Relaxed point defects in MgZnO2 (I41/amd)

Each is one defect in a periodic cell, named by the atoms that it adds and removes. Nearby atoms may have rearranged, and its site needn't be the most stable one. Unless it was free, the lattice is the bulk crystal's, which may come from another functional.

Sc in place of one Mg atom (Mg19O40ScZn20, charge +1), loosely relaxed in r2SCAN:
80
Lattice="-8.4586 4.2293 0 -4.2293 -8.4586 0 4.2293 0 8.5076" pbc="T T T"
O -4.221 -6.332 0.042
O -8.455 -2.123 0.03
O -4.231 -2.11 0.035
O -4.227 2.112 0.029
O -8.461 2.101 0.05
Mg -4.226 -6.315 2.149
O -8.453 -4.236 2.069
Zn -6.34 -4.226 2.12
O -4.223 -4.23 2.082
Zn -2.112 -4.228 2.127
Mg -8.452 -2.117 2.117
Mg -4.233 -2.119 2.124
O -8.462 -0.006 2.083
Zn -6.345 -0.008 2.126
O -4.234 -0.001 2.081
O 0.003 -0.002 2.096
Mg -4.227 2.108 2.117
O -6.336 -6.353 2.152
O -2.117 -6.359 2.151
Zn -10.539 -4.234 2.164
O -6.342 -2.118 2.158
O -2.108 -2.101 2.157
Zn -2.151 0.003 2.168
Mg -8.458 2.08 2.156
O -6.348 2.121 2.152
O -4.225 -6.352 4.215
Mg -6.34 -6.345 4.246
Mg -2.109 -6.34 4.247
Zn -8.448 -4.231 4.218
Zn -4.22 -4.229 4.248
O -8.455 -2.122 4.201
Mg -6.338 -2.115 4.242
O -4.226 -2.118 4.211
O 0.002 -2.111 4.218
Zn -8.459 0 4.25
Zn -4.235 -0.011 4.248
Mg -6.346 2.108 4.248
O -4.229 2.115 4.199
O -6.341 -4.234 4.276
O -2.109 -4.232 4.283
Mg -2.115 -2.118 4.255
O -6.346 -0.001 4.286
O -2.114 0.001 4.294
Zn -0.004 -0.003 4.276
O 2.118 -0.003 4.284
O -2.098 -6.351 6.343
Mg -6.306 -4.232 6.338
Zn -8.452 -2.079 6.323
O -6.349 -2.124 6.338
O -2.112 -2.117 6.34
Mg 2.087 -0.003 6.344
O -6.333 2.117 6.343
Zn -4.23 2.077 6.326
O -2.125 2.116 6.34
Zn -4.226 -6.345 6.371
O -8.456 -4.233 6.395
O -4.221 -4.236 6.41
Mg -2.11 -4.227 6.372
O 0.006 -4.227 6.417
Zn -4.22 -2.115 6.368
Zn -0.004 -2.118 6.378
Mg -6.342 -0.005 6.372
O -4.231 -0.005 6.418
Mg -2.117 -0.008 6.378
O -0.002 0.001 6.422
O -6.329 -4.236 8.443
O 2.105 -0.001 8.448
Zn -2.139 -6.312 8.503
Sc -8.456 -4.228 8.499
Mg -4.209 -4.226 8.496
O -2.105 -4.229 8.462
Mg 0 -4.214 8.503
Zn -6.305 -2.087 8.5
Zn -2.115 -2.116 8.505
Zn 2.082 -2.149 8.505
O -6.34 -0.003 8.463
Mg -4.224 -0.017 8.503
O -2.12 -0.005 8.465
Mg -0.016 -0.006 8.505
Zn -2.085 2.076 8.5
